Relaxed surfaces of IrPtB (Fdd2)

Miller indices refer to the conventional cell with roughly a = 8.8 Å, b = 10.2 Å, c = 6.7 Å. A slab's termination, or an adsorbate's site, needn't be the most stable one. Unless it was free, the lattice is the bulk crystal's, which may come from another functional.

A (010) slab (8 B, 8 Ir and 8 Pt atoms), relaxed in r2SCAN with the first 10 atoms held:
24
Lattice="5.4758 0 0 -1.3812 5.2988 0 0 0 24.2594" pbc="T T F"
Ir 4.689 2.733 10.78
Pt 1.873 3.448 10.773
Ir 5.38 0.083 10.894
Pt 2.564 0.799 10.901
B 0.757 1.746 11.929
B 3.546 3.822 12.331
Pt 3.555 0.033 13.358
Ir 2.152 2.577 13.366
Pt 0.817 0.033 13.487
Ir -0.586 2.577 13.479
B 1.509 1.094 7.69
Pt 0.049 2.534 8.144
Pt 2.832 2.583 8.171
Ir -1.249 5.001 8.27
Ir 1.543 5.053 8.378
B 4.233 1.154 9.267
B 0.104 4.384 9.79
B 0.787 3.856 14.469
B 3.478 1.738 14.992
Ir 2.453 0.119 15.882
Ir 1.726 2.702 15.989
Pt 5.214 0.743 16.088
Pt 4.487 3.336 16.116
B 2.725 4.386 16.569

A (101) slab (16 B, 16 Ir and 16 Pt atoms), relaxed in r2SCAN with the first 20 atoms held:
48
Lattice="5.4758 0 0 0 10.3417 0 0 0 24.3445" pbc="T T F"
Ir 1.461 1.236 10.641
Ir 4.199 1.35 10.641
Pt 4.912 6.399 10.746
Pt 2.174 6.528 10.746
Ir 1.261 3.935 10.796
Ir 3.998 8.992 10.796
Pt 3.921 3.943 11.512
Pt 1.183 8.985 11.512
B 2.855 0.201 11.886
B 0.117 2.384 11.886
B 2.114 4.97 12.459
B 4.852 7.957 12.459
Ir 3.509 6.407 13.29
Ir 0.771 6.52 13.29
Pt 1.483 1.228 13.396
Pt 4.221 1.357 13.396
Ir 0.57 3.821 13.445
Ir 3.308 9.106 13.445
Pt 3.23 3.814 14.161
Pt 0.492 9.113 14.161
B 3.127 5.032 7.509
B 0.389 7.896 7.509
Pt 0.343 1.334 8.139
Pt 3.081 1.252 8.139
Ir 1.768 6.464 8.102
Ir 4.506 6.463 8.102
Ir 1.721 3.682 8.195
Ir 4.459 9.245 8.195
Pt 4.496 3.714 8.333
Pt 1.759 9.213 8.333
B 0.442 5.175 9.144
B 3.18 7.753 9.144
B 2.829 2.778 9.769
B 0.091 10.149 9.769
B 4.877 5.376 14.555
B 2.139 7.551 14.555
B 1.333 2.734 15.158
B 4.07 10.193 15.158
Ir 2.645 1.306 16.024
Ir 5.383 1.279 16.024
Ir 5.413 4.042 16.103
Ir 2.675 8.885 16.103
Pt 1.181 6.459 16.154
Pt 3.919 6.469 16.154
Pt 2.526 4.059 16.656
Pt 5.264 8.869 16.656
B 4.032 2.646 16.81
B 1.294 10.281 16.81

A (111) slab (12 B, 12 Ir and 12 Pt atoms), relaxed in r2SCAN with the first 12 atoms held:
36
Lattice="5.4758 0 0 -2.0473 5.8101 0 0 0 27.6538" pbc="T T F"
B 3.495 3.627 11.876
Ir 1.951 2.155 12.23
Pt 4.611 1.822 12.864
B 2.804 0.476 13.238
Ir -0.586 4.527 13.271
Ir 2.152 4.628 13.323
B 0.808 3.038 13.907
Ir 1.261 1.048 14.64
B 3.546 4.981 14.903
Pt 3.921 0.728 15.28
Pt -0.564 3.264 15.719
Pt 2.174 3.378 15.778
B 1.402 0.124 7.549
Ir 3.282 4.58 7.621
Pt 0.563 4.32 7.994
B 4.227 2.975 8.482
Ir 0.076 1.334 8.625
Ir 2.829 1.271 8.562
B 2.133 5.533 9.083
Ir 2.578 3.549 9.976
B 1.478 1.706 10.16
Pt -0.219 3.276 10.518
Pt 1.046 5.716 11.016
Pt 0.353 0.024 11.088
B 1.873 1.288 16.675
Ir -1.623 5.503 16.954
Pt 1.045 5.334 17.386
B -0.816 3.818 18.014
Ir 0.472 2.146 18.137
Ir 3.218 2.177 18.1
B 4.614 0.526 18.529
Ir 3.246 4.514 19.47
B 1.933 2.797 19.643
Pt 0.476 4.35 19.791
Pt 3.98 0.911 20.432
Pt 1.272 0.96 20.405

A (100) slab (12 B, 12 Ir and 12 Pt atoms), relaxed in r2SCAN with the first 12 atoms held:
36
Lattice="6.1602 0 0 -2.5205 5.621 0 0 0 26.4044" pbc="T T F"
Pt 1.763 0.226 11.493
B 1.896 2.558 11.65
Ir 3.763 3.538 11.992
Ir -0.131 2.071 12.246
B 3.378 5.587 12.588
Pt 1.305 4.512 12.745
Pt 2.565 1.701 13.659
B 4.639 2.777 13.817
Ir -1.392 4.882 14.158
Ir 5.024 0.728 14.412
B 0.636 5.369 14.754
Pt 0.503 3.037 14.912
Pt 3.369 3.157 7.343
Ir 1.816 0.737 7.735
B 3.542 5.454 7.668
Ir 1.508 4.993 7.934
B 1.457 2.774 8.142
Pt -0.619 1.82 8.259
Pt -1.76 4.496 9.412
B 0.216 5.567 9.518
Ir 2.964 2.033 9.864
Ir 0.697 3.488 10.035
B 4.989 2.489 10.406
Pt 4.858 0.208 10.582
Pt 3.598 3.018 15.823
B 3.729 5.299 15.999
Ir 1.957 0.677 16.369
Ir 1.703 4.843 16.54
B 1.477 2.757 16.887
Pt -0.499 1.685 16.993
Pt -1.879 4.631 18.145
B 0.197 5.585 18.262
Ir 2.769 2.183 18.47
B 4.802 2.644 18.737
Ir 0.556 3.548 18.67
Pt 4.63 0.347 19.061
